Relaxed point defects in MgGeO3 (Cmcm)

Each is one defect in a periodic cell, named by the atoms that it adds and removes. Nearby atoms may have rearranged, and its site needn't be the most stable one. Unless it was free, the lattice is the bulk crystal's, which may come from another functional.

Na in place of one Mg atom (Ge48Mg47NaO144, charge -1), loosely relaxed in r2SCAN:
240
Lattice="0 0 -13.8616 8.4284 9.3411 -6.9308 8.4284 -9.3411 -6.9308" pbc="T T T"
O 15.405 1.207 -24.644
Ge 12.642 -4.669 -24.255
Ge 14.042 -0.01 -24.252
O 12.636 -1.235 -23.831
O 15.458 -1.241 -23.835
O 12.649 -3.881 -22.526
Mg 11.244 -2.42 -22.515
Mg 14.053 -2.421 -22.521
O 11.235 0.792 -22.523
O 14.037 0.784 -22.513
Mg 12.643 2.25 -22.532
O 11.235 -5.894 -21.215
O 9.834 -1.219 -21.213
O 12.646 -1.222 -21.209
O 15.454 -1.225 -21.209
O 11.236 3.442 -21.213
Ge 8.428 -9.32 -20.783
Ge 9.828 -4.654 -20.781
Ge 12.635 -4.666 -20.789
Ge 11.238 0.007 -20.791
Ge 14.048 0.009 -20.789
Ge 9.834 4.673 -20.792
O 8.428 -3.401 -20.385
O 11.252 -3.411 -20.387
O 9.832 1.239 -20.37
O 12.638 1.238 -20.366
O 15.452 1.236 -20.367
O 8.428 5.899 -20.369
O 11.239 5.901 -20.371
Na 8.428 -6.978 -19.059
O 6.973 -5.354 -19.06
O 9.884 -5.355 -19.06
Mg 7.026 -2.243 -19.059
Mg 9.83 -2.243 -19.059
Mg 12.638 -2.243 -19.06
O 8.428 -0.776 -19.059
O 11.235 -0.779 -19.059
O 14.046 -0.783 -19.06
Mg 8.428 2.426 -19.059
Mg 11.24 2.426 -19.059
Mg 14.049 2.43 -19.059
O 7.023 3.885 -19.059
O 9.833 3.885 -19.059
O 12.642 3.888 -19.059
Mg 7.023 7.1 -19.059
Mg 9.833 7.101 -19.06
O 8.428 8.566 -19.059
O 12.638 1.238 -17.752
O 15.453 1.236 -17.751
O 5.605 -3.411 -17.731
O 8.428 -3.401 -17.734
O 11.252 -3.412 -17.732
O 7.025 1.239 -17.748
O 9.832 1.239 -17.748
O 5.618 5.901 -17.748
O 8.429 5.9 -17.75
O 11.239 5.901 -17.748
Ge 8.428 -9.32 -17.336
Ge 4.222 -4.666 -17.33
Ge 7.029 -4.654 -17.337
Ge 9.828 -4.654 -17.338
Ge 12.635 -4.665 -17.33
Ge 5.619 0.007 -17.327
Ge 8.429 0.007 -17.326
Ge 11.238 0.007 -17.328
Ge 14.048 0.008 -17.33
Ge 7.023 4.673 -17.326
Ge 9.834 4.673 -17.327
O 5.622 -5.894 -16.904
O 8.428 -5.857 -16.868
O 11.235 -5.894 -16.905
O 4.211 -1.222 -16.909
O 7.023 -1.219 -16.905
O 9.834 -1.219 -16.905
O 12.646 -1.223 -16.909
O 15.454 -1.225 -16.91
O 5.621 3.442 -16.906
O 8.428 3.444 -16.906
O 11.236 3.442 -16.906
O 8.428 -8.548 -15.594
Mg 7.022 -7.091 -15.636
Mg 9.835 -7.091 -15.634
O 4.208 -3.881 -15.593
O 7.019 -3.87 -15.593
O 9.838 -3.871 -15.593
O 12.649 -3.882 -15.593
Mg 2.804 -2.421 -15.598
Mg 5.613 -2.42 -15.603
Mg 8.429 -2.419 -15.6
Mg 11.244 -2.42 -15.603
Mg 14.053 -2.421 -15.598
O 2.819 0.784 -15.606
O 5.622 0.792 -15.596
O 8.428 0.794 -15.594
O 11.235 0.791 -15.596
O 14.037 0.784 -15.606
Mg 4.213 2.25 -15.587
Mg 12.643 2.25 -15.587
Mg 7.023 2.253 -15.592
Mg 9.834 2.253 -15.592
O 7.026 5.459 -15.593
O 9.831 5.459 -15.593
Mg 8.429 6.928 -15.604
O 5.618 -5.899 -14.282
O 8.428 -5.898 -14.271
O 11.239 -5.899 -14.282
O 1.399 -1.241 -14.284
O 4.22 -1.235 -14.288
O 7.025 -1.227 -14.283
O 9.832 -1.227 -14.283
O 12.636 -1.235 -14.288
O 15.458 -1.241 -14.284
O 5.617 3.445 -14.281
O 8.429 3.442 -14.281
O 11.24 3.445 -14.281
Ge 8.428 -9.332 -13.859
Ge 4.215 -4.67 -13.864
Ge 7.024 -4.668 -13.866
Ge 9.833 -4.668 -13.866
Ge 12.642 -4.669 -13.864
Ge 2.814 -0.01 -13.866
Ge 5.623 0.002 -13.862
Ge 8.428 0.003 -13.862
Ge 11.233 0.002 -13.861
Ge 14.042 -0.011 -13.868
Ge 7.024 4.673 -13.859
Ge 9.833 4.673 -13.859
O 1.451 1.207 -13.475
O 15.405 1.206 -13.475
O 5.618 -3.438 -13.44
O 8.428 -3.434 -13.44
O 11.238 -3.438 -13.44
O 4.223 1.224 -13.445
O 7.027 1.234 -13.441
O 9.83 1.233 -13.441
O 12.634 1.225 -13.445
O 5.621 5.903 -13.441
O 8.428 5.902 -13.439
O 11.236 5.903 -13.441
Mg 8.428 -6.905 -12.128
O 7.02 -5.447 -12.128
O 9.837 -5.447 -12.128
Mg 4.221 -2.253 -12.129
Mg 12.636 -2.253 -12.129
Mg 7.026 -2.248 -12.128
Mg 9.83 -2.248 -12.128
O 2.821 -0.802 -12.128
O 5.622 -0.789 -12.128
O 8.428 -0.784 -12.128
O 11.234 -0.789 -12.129
O 14.036 -0.802 -12.129
Mg 2.734 2.436 -12.123
Mg 5.599 2.421 -12.129
Mg 8.428 2.425 -12.128
Mg 11.258 2.422 -12.128
Mg 14.123 2.436 -12.131
O 4.207 3.882 -12.129
O 7.019 3.882 -12.129
O 9.837 3.882 -12.128
O 12.65 3.883 -12.128
Mg 7.023 7.098 -12.128
Mg 9.833 7.099 -12.129
O 8.428 8.557 -12.129
O 5.619 -3.437 -10.817
O 8.428 -3.434 -10.817
O 11.239 -3.438 -10.817
O 1.452 1.207 -10.782
O 4.222 1.224 -10.812
O 7.027 1.234 -10.816
O 9.83 1.234 -10.816
O 12.634 1.225 -10.812
O 5.621 5.903 -10.816
O 8.428 5.902 -10.818
O 11.236 5.903 -10.816
Ge 8.428 -9.332 -10.398
Ge 4.215 -4.669 -10.393
Ge 7.024 -4.668 -10.39
Ge 9.832 -4.668 -10.391
Ge 2.814 -0.011 -10.39
Ge 5.623 0.002 -10.396
Ge 8.429 0.003 -10.395
Ge 11.233 0.003 -10.396
Ge 7.024 4.673 -10.398
Ge 9.833 4.673 -10.398
O 5.618 -5.899 -9.974
O 8.428 -5.898 -9.986
O 11.239 -5.899 -9.975
O 1.398 -1.241 -9.973
O 4.22 -1.235 -9.969
O 7.025 -1.227 -9.974
O 9.832 -1.227 -9.974
O 5.616 3.445 -9.976
O 8.428 3.442 -9.976
O 11.24 3.445 -9.976
O 8.428 -8.548 -8.664
O 4.208 -3.881 -8.664
O 7.019 -3.87 -8.664
O 9.838 -3.87 -8.664
Mg 2.804 -2.421 -8.659
Mg 5.613 -2.42 -8.653
Mg 8.429 -2.419 -8.657
O 2.82 0.784 -8.651
O 5.622 0.792 -8.661
O 8.428 0.794 -8.663
Mg 4.213 2.25 -8.67
Mg 7.023 2.253 -8.665
Mg 9.834 2.253 -8.665
O 7.026 5.459 -8.664
O 9.831 5.458 -8.664
Mg 8.429 6.927 -8.653
Mg 7.021 -7.091 -8.621
Mg 9.835 -7.091 -8.619
O 5.622 -5.894 -7.352
O 8.429 -5.856 -7.389
O 7.023 -1.218 -7.352
O 5.62 3.442 -7.351
O 8.428 3.444 -7.351
O 1.403 -1.225 -7.347
O 4.211 -1.222 -7.347
Ge 4.221 -4.665 -6.927
Ge 7.029 -4.654 -6.92
Ge 2.809 0.009 -6.926
Ge 5.618 0.007 -6.93
Ge 8.428 0.007 -6.931
Ge 7.023 4.673 -6.931
O 5.604 -3.411 -6.525
O 1.404 1.236 -6.506
O 4.218 1.238 -6.504
O 7.025 1.239 -6.509
O 5.618 5.901 -6.509
Mg 4.219 -2.243 -5.198
O 2.811 -0.783 -5.197
O 5.621 -0.779 -5.197
Mg 2.808 2.43 -5.197
Mg 5.617 2.426 -5.198
O 4.215 3.888 -5.198
O 1.404 1.236 -3.89
O 4.218 1.238 -3.891
Ge 2.808 0.008 -3.468
O 1.403 -1.226 -3.049

Li in place of one Mg atom (Ge24LiMg23O72, charge +1), loosely relaxed in r2SCAN:
120
Lattice="8.4284 0 -6.9308 8.4284 0 6.9308 0 -9.3411 -6.9308" pbc="T T T"
O 7.027 -8.155 -11.371
O 9.909 -8.147 -10.816
O 8.405 -5.899 -9.955
O 5.689 -8.521 -8.772
O 8.395 -8.518 -8.765
Mg 9.851 -7.097 -8.772
O 2.832 -8.564 -8.677
O 11.261 -8.564 -8.656
Mg 4.231 -7.098 -8.729
O 9.822 -3.901 -8.668
Mg 8.429 -2.448 -8.702
O 14.117 -8.521 -8.561
Mg 12.66 -7.097 -8.605
Mg 7.045 -7.025 -8.465
O 5.611 -5.897 -7.356
O 8.408 -5.894 -7.329
O 11.231 -5.912 -7.349
Ge 8.432 -9.34 -6.946
Ge 9.822 -4.677 -6.94
Ge 12.625 -4.665 -6.937
Ge 7.007 -4.641 -6.919
O 1.485 -8.149 -6.518
O 4.274 -8.122 -6.544
O 7.038 -8.104 -6.543
O 9.811 -8.11 -6.531
O 12.636 -8.13 -6.492
O 5.599 -3.433 -6.516
O 8.419 -3.428 -6.515
O 11.228 -3.438 -6.521
O 15.457 -8.158 -5.969
Mg 2.685 -6.903 -5.204
Mg 5.566 -6.911 -5.201
Mg 8.41 -6.891 -5.198
Mg 11.212 -6.901 -5.198
Mg 14.009 -6.768 -5.202
O 4.179 -5.465 -5.2
O 6.99 -5.447 -5.201
O 9.816 -5.445 -5.2
O 12.595 -5.421 -5.2
Mg 9.899 -2.303 -5.2
Mg 7.043 -2.249 -5.201
O 5.566 -0.86 -5.201
O 8.511 -0.842 -5.2
O 4.273 -8.121 -3.859
O 7.038 -8.103 -3.859
O 9.809 -8.11 -3.871
O 12.636 -8.13 -3.91
O 2.8 -3.434 -3.878
O 5.6 -3.433 -3.885
O 8.419 -3.427 -3.885
O 11.228 -3.439 -3.88
O 14.031 -3.428 -3.872
Ge 8.43 -9.34 -3.454
Ge 1.384 -4.672 -3.478
Ge 4.193 -4.684 -3.468
Ge 9.821 -4.678 -3.459
Ge 12.625 -4.666 -3.463
Ge 15.45 -4.677 -3.469
Ge 7.008 -4.64 -3.481
Ge 5.538 -0.074 -3.496
Ge 8.553 -0.046 -3.506
Ge 11.3 -0.014 -3.464
O 2.791 -5.91 -3.053
O 8.406 -5.894 -3.073
O 11.231 -5.912 -3.05
O 14.042 -5.92 -3.077
O 7.046 -1.143 -3.122
O 5.611 -5.897 -3.044
O 4.176 -1.256 -3.034
O 9.892 -1.26 -3.027
O 12.694 -1.23 -3.025
Mg 7.045 -7.024 -1.934
Mg 14.022 -2.461 -1.798
Mg 2.796 -2.45 -1.752
O 4.2 -3.907 -1.736
O 7.008 -3.882 -1.738
O 9.823 -3.902 -1.733
O 12.628 -3.908 -1.734
O 15.437 -3.881 -1.732
Mg 5.594 -2.461 -1.67
Mg 8.429 -2.451 -1.694
Mg 11.224 -2.451 -1.717
O 8.394 -8.518 -1.635
Mg 9.849 -7.099 -1.622
O 8.406 -5.896 -0.451
O 7.036 -1.216 -0.472
O 5.614 -5.919 -0.392
O 11.219 -5.912 -0.415
O 1.461 -1.26 -0.441
O 12.605 -1.257 -0.438
O 4.266 -1.231 -0.446
O 9.811 -1.222 -0.437
O 15.473 -1.145 -0.349
Ge 7.024 -4.679 0.001
Ge 9.81 -4.674 0.008
Ge 12.62 -4.684 -0.002
Ge 13.965 -0.074 0.024
Ge 0.122 -0.043 0.038
Ge 2.872 -0.016 -0.008
Ge 5.649 -0.004 -0.016
Ge 11.211 -0.001 -0.001
O 5.604 -3.429 0.402
O 8.417 -3.415 0.402
O 11.228 -3.435 0.409
O 7.002 -5.375 1.731
O 9.816 -5.397 1.731
Mg 4.262 -2.26 1.732
Mg 7.039 -2.272 1.73
Mg 9.811 -2.256 1.73
Mg 12.598 -2.31 1.731
O 2.866 -0.808 1.73
O 5.661 -0.784 1.73
O 8.415 -0.778 1.73
O 11.217 -0.794 1.73
Li 8.422 -6.656 1.775
O 8.417 -3.415 3.059
Ge 5.65 -0.003 3.477
Ge 11.21 -0.001 3.462
O 7.036 -1.216 3.932
O 9.811 -1.222 3.898

Li in place of one Mg atom (Ge24LiMg23O72, charge +3), loosely relaxed in r2SCAN:
120
Lattice="8.4284 0 -6.9308 8.4284 0 6.9308 0 -9.3411 -6.9308" pbc="T T T"
Ge 8.411 -9.295 -13.812
O 8.866 -7.887 -11.106
O 10.218 -7.844 -10.939
O 8.407 -5.937 -9.862
O 5.649 -8.549 -8.759
O 8.404 -8.56 -8.725
O 11.225 -8.564 -8.677
Mg 12.65 -7.108 -8.691
O 9.794 -3.902 -8.668
O 14.067 -8.552 -8.632
Mg 8.402 -2.424 -8.6
Mg 7.001 -7.07 -8.419
Mg 9.837 -7.091 -8.448
O 5.605 -5.908 -7.352
O 8.407 -5.906 -7.347
O 11.2 -5.904 -7.342
Ge 14.027 -9.333 -6.912
Ge 6.991 -4.659 -6.924
Ge 9.809 -4.653 -6.924
Ge 12.609 -4.671 -6.943
O 1.433 -8.125 -6.554
O 4.218 -8.123 -6.543
O 7.007 -8.119 -6.536
O 9.802 -8.117 -6.532
O 12.606 -8.11 -6.511
O 5.594 -3.431 -6.528
O 8.4 -3.435 -6.524
O 11.213 -3.429 -6.531
O 15.397 -8.148 -6.328
Mg 2.757 -6.862 -5.532
Mg 14.021 -6.845 -5.432
Mg 6.99 -2.26 -5.268
Mg 9.841 -2.253 -5.27
Mg 11.215 -6.913 -5.173
O 4.176 -5.463 -5.206
O 12.612 -5.451 -5.219
O 15.438 -5.454 -5.203
O 6.995 -5.445 -5.204
O 9.809 -5.444 -5.204
Mg 5.577 -6.911 -5.138
Mg 8.403 -6.9 -5.08
O 5.574 -0.787 -5.149
O 8.416 -0.803 -5.138
O 12.608 -8.15 -3.891
O 4.28 -8.137 -3.855
O 7.028 -8.111 -3.876
O 9.784 -8.109 -3.884
O 2.775 -3.46 -3.89
O 14.034 -3.462 -3.896
O 5.59 -3.426 -3.905
O 8.412 -3.406 -3.895
O 11.229 -3.438 -3.901
Ge 1.379 -4.687 -3.477
Ge 4.204 -4.662 -3.49
Ge 12.628 -4.685 -3.487
Ge 15.417 -4.712 -3.481
Ge 7.009 -4.62 -3.477
Ge 9.812 -4.64 -3.469
Ge 5.389 -0.149 -3.414
Ge 11.38 -0.053 -3.438
Ge 8.424 -0.232 -3.349
O 14.047 -5.958 -3.076
O 5.609 -5.888 -3.061
O 8.404 -5.88 -3.07
O 11.216 -5.905 -3.065
O 6.922 -1.178 -3.057
O 2.782 -5.893 -2.961
O 4.074 -1.309 -3.006
O 12.694 -1.275 -3.009
O 9.911 -1.185 -3.043
Mg 7.014 -7.052 -1.852
Mg 12.639 -7.107 -1.854
O 11.228 -8.573 -1.761
O 12.636 -3.915 -1.751
Mg 2.768 -2.457 -1.763
O 8.386 -8.538 -1.696
Mg 9.82 -7.099 -1.717
O 4.182 -3.911 -1.742
O 6.996 -3.883 -1.726
O 9.826 -3.88 -1.731
O 15.433 -3.911 -1.738
Mg 11.245 -2.457 -1.68
Mg 14.035 -2.45 -1.749
Mg 5.577 -2.483 -1.576
Mg 8.413 -2.515 -1.453
O 8.414 -5.871 -0.469
O 5.596 -5.909 -0.427
O 11.212 -5.899 -0.437
O 1.376 -1.235 -0.381
O 4.227 -1.232 -0.419
O 7.012 -1.229 -0.433
O 9.799 -1.231 -0.429
O 12.625 -1.231 -0.395
O 15.444 -1.214 -0.355
Ge 7.002 -4.682 0.011
Ge 9.815 -4.657 0.006
Ge 12.634 -4.679 -0.024
Ge 2.801 -0.021 -0.03
Ge 5.609 -0.012 0.028
Ge 8.41 -0.019 0.041
Ge 11.221 -0.01 0.006
O 5.587 -3.441 0.406
O 8.405 -3.427 0.426
O 11.235 -3.435 0.397
Li 8.391 -6.726 1.262
O 9.817 -5.426 1.734
Mg 4.216 -2.268 1.741
Mg 12.594 -2.281 1.654
O 2.819 -0.768 1.749
O 11.194 -0.797 1.737
Mg 7.01 -2.277 1.813
Mg 9.8 -2.268 1.789
O 5.625 -0.798 1.751
O 8.401 -0.795 1.755
O 8.395 -3.482 3.047
Ge 5.659 -0.016 3.492
Ge 8.402 -0.01 3.503
Ge 11.134 -0.014 3.457
O 7.021 -1.249 3.924
O 9.777 -1.246 3.907

Li in place of one Mg atom (Ge24LiMg23O72, charge +2, atomic moments summing to 0.9 μB), loosely relaxed in r2SCAN:
120
Lattice="8.4284 0 -6.9308 8.4284 0 6.9308 0 -9.3411 -6.9308" pbc="T T T"
Ge 8.411 -9.305 -13.808
O 8.814 -7.921 -11.137
O 10.178 -7.853 -10.895
O 8.405 -5.931 -9.874
O 5.654 -8.543 -8.764
O 8.409 -8.565 -8.731
O 11.233 -8.564 -8.678
Mg 12.641 -7.087 -8.707
O 7.006 -3.912 -8.663
O 9.799 -3.906 -8.662
Mg 8.406 -2.437 -8.616
Mg 9.844 -7.078 -8.494
Mg 7.014 -7.06 -8.432
O 5.608 -5.911 -7.351
O 8.409 -5.914 -7.324
O 11.205 -5.909 -7.324
Ge 14.028 -9.333 -6.918
Ge 6.999 -4.664 -6.924
Ge 9.81 -4.662 -6.924
Ge 12.606 -4.667 -6.941
O 1.435 -8.133 -6.547
O 4.221 -8.123 -6.546
O 7.01 -8.121 -6.541
O 9.806 -8.119 -6.539
O 12.609 -8.114 -6.509
O 5.598 -3.432 -6.524
O 8.402 -3.434 -6.517
O 11.214 -3.427 -6.518
O 15.396 -8.155 -6.326
Mg 2.75 -6.855 -5.476
Mg 14.023 -6.84 -5.429
Mg 6.986 -2.272 -5.28
Mg 9.841 -2.271 -5.273
Mg 11.214 -6.896 -5.198
O 4.182 -5.453 -5.21
O 6.994 -5.439 -5.199
O 9.811 -5.437 -5.195
O 12.617 -5.446 -5.213
O 15.437 -5.449 -5.204
O 5.573 -0.791 -5.152
O 11.245 -0.779 -5.186
Mg 5.576 -6.898 -5.13
Mg 8.404 -6.882 -5.112
O 8.412 -0.836 -5.145
O 4.268 -8.136 -3.867
O 7.022 -8.107 -3.882
O 9.782 -8.106 -3.889
O 12.612 -8.146 -3.896
O 14.038 -3.461 -3.882
O 2.772 -3.443 -3.889
O 5.587 -3.423 -3.894
O 8.413 -3.406 -3.878
O 11.233 -3.436 -3.883
Ge 1.391 -4.703 -3.479
Ge 4.194 -4.661 -3.477
Ge 12.631 -4.688 -3.481
Ge 15.433 -4.716 -3.477
Ge 7.004 -4.621 -3.474
Ge 9.816 -4.648 -3.465
Ge 8.418 -0.246 -3.361
Ge 5.387 -0.147 -3.417
Ge 11.358 -0.047 -3.449
O 14.052 -5.96 -3.074
O 5.611 -5.889 -3.058
O 8.403 -5.881 -3.07
O 11.222 -5.91 -3.06
O 6.915 -1.181 -3.056
O 2.811 -5.87 -2.989
O 4.07 -1.301 -3.009
O 12.686 -1.266 -3.015
O 9.904 -1.197 -3.042
O 11.228 -8.568 -1.762
Mg 12.64 -7.1 -1.84
Mg 7.016 -7.045 -1.85
Mg 2.766 -2.463 -1.773
O 5.633 -8.543 -1.707
O 8.387 -8.535 -1.696
Mg 9.819 -7.092 -1.707
O 4.187 -3.896 -1.73
O 6.996 -3.884 -1.719
O 9.828 -3.89 -1.724
O 12.64 -3.919 -1.743
Mg 11.246 -2.466 -1.696
Mg 14.039 -2.455 -1.747
Mg 5.58 -2.483 -1.568
Mg 8.418 -2.523 -1.455
O 8.409 -5.872 -0.472
O 5.594 -5.908 -0.425
O 11.215 -5.907 -0.429
O 1.38 -1.236 -0.394
O 4.231 -1.228 -0.426
O 7.015 -1.229 -0.439
O 9.802 -1.232 -0.435
O 12.628 -1.232 -0.4
O 15.439 -1.215 -0.367
Ge 7.002 -4.681 0.015
Ge 9.817 -4.664 0.015
Ge 12.635 -4.682 -0.017
Ge 2.804 -0.02 -0.028
Ge 5.611 -0.011 0.026
Ge 8.415 -0.018 0.03
Ge 11.223 -0.01 0
O 5.591 -3.438 0.415
O 8.406 -3.426 0.427
O 11.237 -3.435 0.398
Li 8.392 -6.706 1.271
O 9.808 -5.426 1.725
Mg 4.216 -2.272 1.743
Mg 12.59 -2.288 1.661
O 5.625 -0.799 1.748
O 8.402 -0.794 1.749
O 11.194 -0.796 1.734
Mg 7.012 -2.279 1.823
Mg 9.799 -2.273 1.807
O 8.404 -3.474 3.055
Ge 5.652 -0.012 3.489
Ge 8.395 -0.002 3.497
Ge 11.135 -0.006 3.453
O 7.017 -1.245 3.916
O 9.774 -1.237 3.901

Li in place of one Mg atom (Ge48LiMg47O144, charge -1), loosely relaxed in r2SCAN:
240
Lattice="0 0 -13.8616 8.4284 9.3411 -6.9308 8.4284 -9.3411 -6.9308" pbc="T T T"
O 15.416 1.229 -24.656
Ge 12.642 -4.668 -24.254
Ge 14.048 -0.002 -24.254
O 12.639 -1.231 -23.832
O 15.46 -1.227 -23.841
O 12.647 -3.879 -22.524
Mg 11.242 -2.42 -22.519
Mg 14.051 -2.417 -22.526
O 11.235 0.792 -22.522
O 14.039 0.788 -22.515
Mg 12.643 2.25 -22.53
O 11.232 -5.895 -21.214
O 9.834 -1.221 -21.213
O 12.644 -1.224 -21.209
O 15.453 -1.225 -21.211
O 11.235 3.444 -21.213
Ge 8.429 -9.29 -20.762
Ge 9.824 -4.664 -20.782
Ge 12.634 -4.669 -20.788
Ge 11.238 0.006 -20.791
Ge 14.049 0.009 -20.791
Ge 9.834 4.676 -20.792
O 8.428 -3.41 -20.381
O 11.242 -3.425 -20.378
O 9.832 1.238 -20.37
O 12.639 1.237 -20.367
O 15.452 1.236 -20.367
O 8.428 5.903 -20.369
O 11.239 5.904 -20.371
O 7.029 -5.401 -19.058
O 9.828 -5.401 -19.059
Mg 7.026 -2.244 -19.06
Mg 9.83 -2.244 -19.06
Mg 12.639 -2.243 -19.06
O 8.428 -0.777 -19.06
O 11.236 -0.78 -19.06
O 14.046 -0.783 -19.06
Mg 8.428 2.427 -19.059
Mg 11.239 2.428 -19.059
Mg 14.049 2.431 -19.059
O 7.024 3.888 -19.06
O 9.833 3.887 -19.059
O 12.641 3.889 -19.059
Mg 7.024 7.109 -19.06
Mg 9.832 7.109 -19.06
O 8.428 8.571 -19.059
Li 8.428 -6.753 -19.012
O 12.639 1.237 -17.752
O 15.453 1.236 -17.752
O 5.614 -3.423 -17.74
O 8.429 -3.41 -17.737
O 11.243 -3.423 -17.741
O 7.025 1.238 -17.749
O 9.832 1.238 -17.749
O 5.618 5.904 -17.747
O 8.429 5.904 -17.75
O 11.239 5.904 -17.748
Ge 8.429 -9.292 -17.355
Ge 4.223 -4.669 -17.331
Ge 7.031 -4.662 -17.336
Ge 9.825 -4.662 -17.337
Ge 12.634 -4.669 -17.331
Ge 5.619 0.006 -17.327
Ge 8.428 0.006 -17.327
Ge 11.238 0.006 -17.328
Ge 14.049 0.008 -17.329
Ge 7.023 4.676 -17.326
Ge 9.834 4.676 -17.326
O 5.625 -5.894 -16.903
O 8.428 -5.87 -16.874
O 11.232 -5.894 -16.903
O 4.212 -1.224 -16.91
O 7.023 -1.221 -16.907
O 9.834 -1.221 -16.906
O 12.644 -1.224 -16.91
O 15.453 -1.225 -16.908
O 5.622 3.444 -16.906
O 8.428 3.446 -16.906
O 11.235 3.444 -16.906
O 8.428 -8.544 -15.597
Mg 7.023 -7.09 -15.643
Mg 9.834 -7.09 -15.642
O 4.21 -3.88 -15.596
O 7.02 -3.873 -15.594
O 9.837 -3.873 -15.594
O 12.647 -3.879 -15.595
Mg 2.806 -2.417 -15.594
Mg 5.615 -2.42 -15.6
Mg 8.429 -2.42 -15.599
Mg 11.242 -2.42 -15.6
Mg 14.051 -2.417 -15.594
O 2.818 0.787 -15.604
O 5.622 0.792 -15.597
O 8.428 0.794 -15.596
O 11.235 0.791 -15.597
O 14.039 0.788 -15.604
Mg 4.213 2.25 -15.589
Mg 7.023 2.253 -15.592
Mg 9.834 2.253 -15.592
Mg 12.643 2.25 -15.589
O 7.026 5.464 -15.594
O 9.831 5.464 -15.593
Mg 8.429 6.938 -15.616
O 5.616 -5.899 -14.282
O 8.428 -5.898 -14.272
O 11.241 -5.899 -14.281
O 1.396 -1.228 -14.277
O 4.218 -1.232 -14.287
O 7.025 -1.227 -14.284
O 9.832 -1.227 -14.283
O 12.639 -1.232 -14.287
O 15.461 -1.227 -14.278
O 5.616 3.445 -14.281
O 8.429 3.445 -14.282
O 11.241 3.445 -14.28
Ge 8.428 -9.331 -13.863
Ge 4.215 -4.668 -13.865
Ge 7.023 -4.67 -13.867
Ge 9.833 -4.67 -13.867
Ge 12.642 -4.668 -13.865
Ge 2.809 -0.004 -13.865
Ge 5.622 0.003 -13.862
Ge 8.428 0.003 -13.862
Ge 11.235 0.003 -13.862
Ge 14.047 -0.004 -13.866
Ge 7.023 4.675 -13.86
Ge 9.834 4.675 -13.859
O 1.444 1.227 -13.464
O 15.413 1.227 -13.464
O 5.619 -3.437 -13.441
O 8.428 -3.435 -13.44
O 11.238 -3.437 -13.44
O 4.222 1.226 -13.446
O 7.027 1.233 -13.442
O 9.83 1.233 -13.442
O 12.634 1.226 -13.446
O 5.616 5.902 -13.439
O 8.428 5.902 -13.437
O 11.24 5.902 -13.439
Mg 8.428 -6.905 -12.128
O 7.019 -5.446 -12.128
O 9.837 -5.447 -12.129
Mg 4.219 -2.248 -12.128
Mg 7.026 -2.247 -12.128
Mg 9.83 -2.247 -12.128
Mg 12.638 -2.248 -12.129
O 2.821 -0.794 -12.128
O 5.622 -0.788 -12.129
O 8.428 -0.784 -12.129
O 11.234 -0.788 -12.129
O 14.037 -0.793 -12.129
Mg 2.7 2.422 -12.134
Mg 5.59 2.422 -12.129
Mg 8.428 2.427 -12.129
Mg 11.267 2.423 -12.129
Mg 14.157 2.423 -12.134
O 4.19 3.877 -12.129
O 7.016 3.883 -12.129
O 9.841 3.882 -12.129
O 12.667 3.877 -12.129
Mg 7.024 7.1 -12.128
Mg 9.832 7.101 -12.129
O 8.428 8.56 -12.129
O 5.619 -3.437 -10.816
O 8.428 -3.435 -10.817
O 11.238 -3.437 -10.817
O 1.442 1.229 -10.794
O 4.222 1.226 -10.812
O 7.027 1.234 -10.815
O 9.83 1.234 -10.816
O 12.635 1.226 -10.812
O 5.617 5.902 -10.818
O 8.428 5.902 -10.82
O 11.24 5.902 -10.818
Ge 8.428 -9.33 -10.393
Ge 4.215 -4.668 -10.393
Ge 7.024 -4.67 -10.389
Ge 9.833 -4.67 -10.39
Ge 2.809 -0.002 -10.393
Ge 5.622 0.003 -10.396
Ge 8.428 0.003 -10.395
Ge 11.234 0.003 -10.396
Ge 7.023 4.675 -10.398
Ge 9.834 4.675 -10.398
O 5.615 -5.899 -9.975
O 8.428 -5.898 -9.987
O 11.241 -5.899 -9.975
O 1.397 -1.227 -9.98
O 4.217 -1.231 -9.97
O 7.024 -1.227 -9.974
O 9.832 -1.227 -9.974
O 5.616 3.445 -9.977
O 8.428 3.445 -9.976
O 11.241 3.445 -9.977
O 8.428 -8.544 -8.66
O 4.21 -3.88 -8.662
O 7.02 -3.873 -8.663
O 9.837 -3.873 -8.663
Mg 2.806 -2.417 -8.664
Mg 5.615 -2.42 -8.657
Mg 8.429 -2.421 -8.659
O 2.818 0.787 -8.653
O 5.621 0.792 -8.661
O 8.428 0.794 -8.662
Mg 4.213 2.25 -8.668
Mg 7.023 2.253 -8.666
Mg 9.834 2.253 -8.666
O 7.027 5.464 -8.664
O 9.83 5.464 -8.664
Mg 7.023 -7.09 -8.611
Mg 9.834 -7.09 -8.611
Mg 8.429 6.939 -8.641
O 5.625 -5.895 -7.352
O 8.429 -5.868 -7.389
O 7.023 -1.221 -7.351
O 5.622 3.444 -7.352
O 8.429 3.446 -7.352
O 1.404 -1.225 -7.349
O 4.213 -1.224 -7.347
Ge 4.223 -4.669 -6.927
Ge 7.033 -4.664 -6.92
Ge 2.808 0.009 -6.928
Ge 5.619 0.006 -6.93
Ge 8.428 0.006 -6.931
Ge 7.023 4.676 -6.931
O 5.615 -3.425 -6.517
O 1.404 1.236 -6.506
O 4.218 1.237 -6.505
O 7.025 1.238 -6.509
O 5.617 5.904 -6.51
Mg 4.218 -2.243 -5.198
O 2.811 -0.783 -5.198
O 5.621 -0.78 -5.198
Mg 2.808 2.431 -5.197
Mg 5.618 2.428 -5.198
O 4.216 3.89 -5.198
O 1.404 1.236 -3.89
O 4.218 1.237 -3.891
Ge 2.807 0.009 -3.467
O 1.403 -1.225 -3.047
